Relaxed structures from a DFT study of a vacancy of O at the 180° domain wall on (010) in polar orthorhombic (Pca21) Hf0.5Zr0.5O2

They can include metastable forms and reference structures, such as a clean host or a free molecule. Learned potentials proposed many of the starting structures, and made any amorphous part.

The defect with the wall at one place (Hf28O111Zr28, charge +2), relaxed in r2SCAN+rVV10:
167
Lattice="5.0325 5.3034 0 -5.0325 5.3034 0 0.0008 0.0001 35.5588" pbc="T T T"
O -1.201 1.385 0.215
O -3.734 6.576 0.22
O 1.299 6.576 0.22
O -1.201 6.689 0.215
Hf 0.077 2.837 1.165
Zr -2.44 5.129 1.173
Zr 2.592 5.129 1.173
Hf 0.077 8.14 1.165
O -3.094 3.317 2.134
O 1.938 3.317 2.134
O -0.567 4.602 2.163
O -0.567 9.906 2.163
O -0.554 1.956 2.902
O -3.079 5.969 2.928
O 1.953 5.969 2.929
O -0.553 7.26 2.902
Hf 0.105 0.185 3.875
Hf 0.105 5.489 3.875
Zr -2.41 7.792 3.869
Zr 2.622 7.792 3.87
O -1.156 3.899 4.878
O -3.686 4.081 4.877
O 1.346 4.08 4.877
O -1.156 9.203 4.879
O -1.14 1.243 5.27
O 1.36 1.435 5.271
O -1.14 6.546 5.27
O 1.361 6.738 5.272
Hf 0.101 2.838 6.224
Zr -2.415 5.153 6.232
Zr 2.618 5.152 6.231
Hf 0.101 8.14 6.226
O -3.117 3.353 7.244
O 1.914 3.353 7.243
O -0.588 4.59 7.272
O -0.588 9.894 7.271
O -0.57 1.951 7.963
O -3.093 5.997 7.989
O 1.942 5.993 7.993
O -0.567 7.257 7.963
Hf 0.116 0.199 8.932
Hf 0.119 5.494 8.933
Zr -2.398 7.812 8.926
Zr 2.638 7.808 8.924
O -1.149 3.896 9.97
O -3.679 4.103 9.971
O 1.35 4.1 9.976
O -1.15 9.215 9.973
O 1.386 1.461 10.346
O -1.113 6.554 10.347
O -1.111 1.247 10.366
O 1.389 6.763 10.355
Hf 0.114 2.842 11.302
Zr -2.396 5.172 11.288
Zr 2.633 5.171 11.304
Hf 0.122 8.162 11.276
O 1.918 3.37 12.335
O -0.575 4.598 12.346
O -3.121 3.378 12.356
O -0.586 9.893 12.387
O -3.087 6 13.048
O -0.543 7.262 13.026
O -0.556 1.965 13.096
O 1.974 6.013 13.086
Hf 0.148 0.209 14.022
Zr -2.391 2.535 14.007
Hf 0.129 5.528 13.98
Zr -2.331 7.819 13.961
O -1.131 3.954 15.023
O 1.371 4.136 15.037
O -3.661 4.148 15.133
O -1.132 9.214 15.089
O -1.09 6.519 15.43
O -3.584 6.805 15.361
O 1.401 6.812 15.427
O -1.056 1.31 15.594
Hf 0.226 2.933 16.218
Zr -2.401 5.183 16.422
Zr 2.64 5.193 16.43
Hf 0.097 8.128 16.422
O 1.844 3.415 17.457
O 4.337 4.602 17.529
O -0.711 4.311 17.555
O 1.767 8.74 17.573
O -3.392 6.125 18.027
O -0.705 7.099 18.044
O 1.874 6.086 18.106
Hf 0.109 5.398 19.143
Zr -2.425 7.757 19.14
Hf -4.842 5.242 19.217
Zr 2.487 7.816 19.248
O 1.409 4.085 20.137
O -1.104 3.747 20.153
O -3.621 4.035 20.24
O 3.871 6.437 20.165
O -1.093 9.027 20.177
O -1.158 6.405 20.463
O -3.684 6.682 20.514
O 1.329 6.709 20.548
Hf 0.17 2.795 21.559
Zr -2.355 5.109 21.641
Zr 2.663 5.106 21.563
Hf 0.097 8.052 21.628
O -3.11 3.288 22.53
O 1.962 3.308 22.488
O -0.547 4.55 22.532
O -0.553 9.879 22.49
O -0.645 1.854 23.142
O 1.888 5.943 23.239
O -0.649 7.17 23.242
O -3.14 5.962 23.274
Hf 0.054 0.145 24.285
Hf 0.065 5.44 24.308
Zr 2.57 7.747 24.286
Zr -2.467 7.754 24.312
O 1.267 3.886 25.199
O -1.234 4.011 25.193
O 3.799 4.016 25.187
O 1.265 9.191 25.198
O -1.205 6.555 25.638
O 3.836 6.555 25.607
O -3.744 6.655 25.626
O 1.298 6.652 25.62
Hf 0.019 2.809 26.634
Zr -2.495 5.098 26.639
Zr 2.545 5.102 26.64
Hf 0.024 8.114 26.629
O -1.843 3.282 27.546
O -1.842 8.588 27.543
O 0.667 4.583 27.573
O 0.663 9.886 27.577
O 0.677 1.921 28.318
O -1.832 5.949 28.343
O 3.209 5.954 28.335
O 0.678 7.222 28.314
Hf 0.02 0.157 29.343
Hf 0.017 5.46 29.34
Zr -2.499 7.768 29.338
Zr 2.532 7.769 29.341
O 1.26 3.875 30.283
O -1.242 4.051 30.282
O 3.79 4.052 30.281
O 1.261 9.178 30.285
O -1.223 1.396 30.688
O -3.753 6.531 30.688
O 1.279 6.53 30.685
O -1.222 6.7 30.688
Hf 0.016 2.818 31.687
Zr -2.499 5.119 31.698
Zr 2.533 5.119 31.698
Hf 0.015 8.122 31.688
O -1.834 3.3 32.629
O -1.834 8.603 32.628
O 0.669 4.594 32.653
O 0.669 9.898 32.653
O 0.689 1.94 33.397
O -1.82 5.957 33.426
O 3.212 5.956 33.426
O 0.689 7.243 33.396
Hf 0.045 0.18 34.397
Hf 0.045 5.483 34.398
Zr -2.471 7.775 34.396
Zr 2.562 7.775 34.395
O -1.177 3.922 35.34
O -3.707 4.039 35.341
O 1.326 4.039 35.341
O -1.177 9.225 35.34
